Relaxed point defects in YCuI4 (P4/nbm)

Each is one defect in a periodic cell, named by the atoms that it adds and removes. Nearby atoms may have rearranged, and its site needn't be the most stable one. Unless it was free, the lattice is the bulk crystal's, which may come from another functional.

One I vacancy (Cu8I31Y8, charge +1), relaxed in r2SCAN+rVV10:
47
Lattice="7.4657 7.4657 -7.2234 7.4657 -7.4657 -7.2234 -7.4657 7.4657 -7.2234" pbc="T T T"
I 6.814 7.904 -19.943
I 7.043 3.338 -16.347
I 4.238 7.954 -16.199
I 3.177 11.66 -16.145
I 3.484 3.979 -15.309
Cu 6.233 1.231 -15.207
Y 1.56 1.638 -14.515
Y 9.334 1.923 -14.492
Cu 9.228 5.595 -14.466
Y 5.827 5.902 -14.511
Y 1.867 9.286 -14.402
Cu 5.533 9.36 -14.44
Cu 1.788 5.673 -14.205
I 3.169 -0.317 -12.75
I 6.778 0.685 -12.794
I 0.515 11.739 -12.764
I 10.59 -0.456 -12.733
I 11.648 3.266 -12.696
I 7.783 4.294 -12.744
I -0.492 7.952 -12.676
I 0.547 4.091 -12.604
I 3.372 6.917 -12.608
I -3.338 7.885 -9.124
I 6.973 -4.236 -8.982
I 0.593 -0.394 -9.03
I 3.23 4.233 -9.005
I 7.854 6.869 -9.03
I 0.509 6.954 -9.033
I 3.266 -3.182 -8.921
I 8.078 -0.614 -8.909
I 4.31 0.496 -8.937
I -0.549 3.249 -8.943
I 6.969 3.152 -8.939
I 4.212 8.01 -8.937
Y -1.928 5.594 -7.271
Cu 1.85 5.612 -7.261
Cu 5.573 -5.531 -7.218
Y 5.643 -1.869 -7.181
Y 1.925 1.94 -7.221
Cu 5.591 1.874 -7.159
Y 5.524 5.536 -7.219
Cu -5.601 5.698 -7.244
I 3.189 -0.519 -5.544
I -0.439 0.651 -5.495
I -3.269 3.282 -5.473
I 0.451 4.34 -5.51
I 4.202 3.26 -5.429

One I vacancy (Cu8I31Y8, charge -1), loosely relaxed in r2SCAN+rVV10:
47
Lattice="7.4657 7.4657 -7.2234 7.4657 -7.4657 -7.2234 -7.4657 7.4657 -7.2234" pbc="T T T"
I 6.899 7.895 -19.952
I 3.203 4.256 -16.434
I 6.985 3.137 -16.232
I 4.223 7.992 -16.156
I 10.678 4.235 -16.135
Y 2.135 1.97 -14.571
Y 5.495 5.326 -14.569
Y 9.252 1.874 -14.462
Cu 2.001 5.46 -14.497
Cu 13.039 1.851 -14.43
Cu 9.263 5.601 -14.423
Y 1.906 9.311 -14.444
Cu 4.907 2.554 -14.039
I 6.819 0.643 -12.785
I 10.626 -0.469 -12.729
I 3.225 -0.383 -12.728
I 0.737 4.073 -12.705
I 7.849 4.236 -12.719
I 3.386 6.727 -12.705
I -0.428 7.893 -12.68
I 4.201 10.666 -12.686
I 0.536 11.701 -12.722
I 0.512 -0.5 -8.985
I -0.516 3.243 -8.963
I 3.273 4.19 -9.002
I 7.959 6.952 -8.987
I -3.143 7.944 -9.011
I 4.221 7.976 -8.961
I 6.934 -4.225 -8.938
I 8.001 -0.536 -8.905
I 4.281 0.46 -8.927
I 7.004 3.174 -8.929
I -4.238 4.25 -8.914
I 0.522 6.939 -8.944
Cu 1.9 5.563 -7.255
Y 5.619 -1.908 -7.222
Y 1.827 1.839 -7.23
Cu 5.677 1.786 -7.19
Cu -1.852 1.894 -7.206
Y 5.626 5.635 -7.229
Cu -5.606 5.664 -7.205
Y -1.877 5.675 -7.238
I 4.267 -4.201 -5.464
I 3.228 -0.534 -5.5
I -0.431 0.565 -5.505
I 4.258 3.206 -5.543
I 0.468 4.303 -5.504

One I vacancy (Cu8I31Y8, atomic moments summing to 0.5 μB), relaxed in r2SCAN+rVV10:
47
Lattice="7.4657 7.4657 -7.2234 7.4657 -7.4657 -7.2234 -7.4657 7.4657 -7.2234" pbc="T T T"
I 6.889 7.884 -19.978
I 6.997 3.237 -16.24
I 4.245 7.968 -16.175
I 3.29 4.173 -16.098
I 3.217 11.702 -16.146
Y 1.871 1.74 -14.567
Cu 5.108 2.359 -14.603
Y 5.725 5.589 -14.564
Y 9.297 1.87 -14.447
Cu 13.038 1.892 -14.439
Cu 1.899 5.561 -14.368
Cu 9.286 5.623 -14.44
Y 1.903 9.288 -14.448
I 6.701 0.764 -12.878
I 3.2 -0.433 -12.719
I 10.601 -0.438 -12.7
I 0.756 3.98 -12.672
I 7.898 4.258 -12.719
I 3.479 6.712 -12.677
I -0.427 7.891 -12.68
I 4.181 10.638 -12.676
I 0.51 11.681 -12.727
I 6.958 -4.245 -8.959
I 0.557 -0.457 -9.004
I 3.237 4.227 -8.962
I 7.917 6.905 -9.006
I -3.239 7.934 -9.016
I 3.226 -3.224 -8.919
I 8.032 -0.574 -8.921
I 4.298 0.462 -8.923
I 7 3.163 -8.926
I -0.502 3.252 -8.935
I 0.487 6.976 -8.947
I 4.211 7.966 -8.93
Y 5.64 -1.906 -7.222
Cu 5.645 1.82 -7.155
Cu -1.89 1.894 -7.215
Y 1.888 1.874 -7.225
Cu -5.628 5.642 -7.218
Y -1.875 5.631 -7.223
Cu 1.846 5.617 -7.232
Y 5.589 5.573 -7.227
I 4.293 -4.18 -5.454
I 3.246 -0.515 -5.503
I -0.42 0.576 -5.527
I 4.233 3.231 -5.478
I 0.437 4.328 -5.473

One I vacancy (Cu8I31Y8, charge +1), relaxed in HSE06:
47
Lattice="7.4657 7.4657 -7.2234 7.4657 -7.4657 -7.2234 -7.4657 7.4657 -7.2234" pbc="T T T"
I 6.821 7.889 -19.95
I 7.059 3.364 -16.326
I 4.223 7.944 -16.191
I 3.186 11.654 -16.137
I 3.503 3.961 -15.317
Cu 6.196 1.267 -15.207
Y 1.558 1.634 -14.515
Y 9.338 1.92 -14.484
Cu 9.245 5.598 -14.453
Y 5.829 5.904 -14.512
Y 1.86 9.298 -14.415
Cu 5.536 9.369 -14.443
Cu 1.803 5.659 -14.212
I 3.185 -0.312 -12.755
I 6.799 0.663 -12.81
I 0.49 11.713 -12.765
I 10.61 -0.437 -12.746
I 11.64 3.28 -12.706
I 7.775 4.281 -12.75
I -0.471 7.935 -12.678
I 0.546 4.064 -12.623
I 3.399 6.92 -12.629
I -3.367 7.869 -9.1
I 6.984 -4.225 -8.973
I 0.589 -0.376 -9.017
I 3.23 4.232 -8.994
I 7.84 6.872 -9.018
I 0.491 6.97 -9.03
I 3.272 -3.19 -8.914
I 8.068 -0.605 -8.9
I 4.29 0.482 -8.929
I 6.981 3.171 -8.932
I -0.529 3.273 -8.934
I 4.185 7.99 -8.927
Y -1.923 5.589 -7.262
Cu 1.844 5.617 -7.26
Cu 5.562 -5.535 -7.221
Y 5.632 -1.863 -7.192
Y 1.923 1.942 -7.222
Cu 5.599 1.866 -7.156
Y 5.523 5.54 -7.222
Cu -5.602 5.681 -7.23
I 3.215 -0.493 -5.545
I -0.424 0.642 -5.503
I -3.283 3.29 -5.485
I 0.435 4.321 -5.518
I 4.2 3.264 -5.443

One I vacancy (Cu8I31Y8, atomic moments summing to 0.6 μB), relaxed in HSE06:
47
Lattice="7.4657 7.4657 -7.2234 7.4657 -7.4657 -7.2234 -7.4657 7.4657 -7.2234" pbc="T T T"
I 6.819 7.877 -19.959
I 7.097 3.352 -16.318
I 4.178 7.972 -16.184
I 3.186 11.678 -16.126
I 3.448 3.931 -15.397
Cu 6.2 1.27 -15.204
Y 1.559 1.649 -14.525
Y 9.328 1.967 -14.474
Cu 9.238 5.615 -14.467
Y 5.803 5.844 -14.514
Y 1.904 9.276 -14.411
Cu 5.541 9.344 -14.432
Cu 1.827 5.653 -14.221
I 6.785 0.647 -12.805
I 7.845 4.229 -12.754
I 0.48 11.721 -12.764
I 10.606 -0.425 -12.74
I 3.172 -0.295 -12.749
I -0.487 7.928 -12.687
I 0.553 4.044 -12.638
I 3.35 6.999 -12.642
I -3.36 7.845 -9.098
I 6.965 -4.223 -8.981
I 0.598 -0.329 -9.018
I 3.236 4.219 -8.992
I 7.836 6.882 -9.013
I 0.495 6.958 -9.023
I 3.277 -3.173 -8.929
I 8.049 -0.609 -8.89
I 4.32 0.472 -8.927
I 6.983 3.176 -8.928
I -0.551 3.279 -8.934
I 4.194 7.984 -8.934
Y -1.913 5.589 -7.263
Cu 1.862 5.617 -7.26
Cu 5.564 -5.546 -7.226
Y 5.628 -1.851 -7.198
Y 1.883 1.905 -7.227
Cu 5.599 1.876 -7.154
Y 5.518 5.536 -7.224
Cu -5.614 5.693 -7.22
I 3.227 -0.492 -5.553
I 4.221 -4.167 -5.482
I -0.383 0.643 -5.497
I -3.257 3.308 -5.473
I 4.192 3.272 -5.452
I 0.431 4.348 -5.52

One I vacancy (Cu8I31Y8, charge -1), relaxed in HSE06:
47
Lattice="7.4657 7.4657 -7.2234 7.4657 -7.4657 -7.2234 -7.4657 7.4657 -7.2234" pbc="T T T"
I 6.899 7.858 -19.963
I 3.263 4.203 -16.379
I 7.004 3.151 -16.234
I 4.21 7.971 -16.155
I 10.691 4.233 -16.144
Y 2.139 1.953 -14.577
Y 5.515 5.324 -14.576
Y 9.244 1.886 -14.485
Cu 2.021 5.444 -14.465
Y 1.896 9.319 -14.462
Cu 13.063 1.853 -14.431
Cu 9.262 5.608 -14.438
Cu 4.827 2.635 -13.528
I 10.641 -0.455 -12.757
I 3.242 -0.378 -12.753
I 6.812 0.653 -12.832
I 0.506 11.681 -12.756
I 0.736 4.033 -12.705
I 7.844 4.217 -12.749
I 3.431 6.73 -12.707
I -0.414 7.876 -12.696
I 4.177 10.668 -12.712
I 0.512 -0.468 -8.986
I -0.517 3.265 -8.966
I 3.275 4.193 -9.024
I 7.922 6.947 -8.984
I -3.157 7.927 -9.012
I 4.19 7.983 -8.958
I 6.961 -4.215 -8.933
I 8.023 -0.562 -8.891
I 4.277 0.436 -8.938
I 7.027 3.182 -8.94
I -4.235 4.236 -8.923
I 0.505 6.956 -8.935
Y 1.816 1.854 -7.254
Cu 1.917 5.548 -7.273
Y 5.608 5.647 -7.251
Y -1.891 5.683 -7.262
Y 5.609 -1.9 -7.239
Cu 5.676 1.787 -7.207
Cu -1.853 1.868 -7.209
Cu -5.613 5.666 -7.216
I 4.237 3.227 -5.581
I 4.261 -4.176 -5.488
I 3.248 -0.51 -5.534
I -0.396 0.567 -5.515
I 0.454 4.287 -5.532
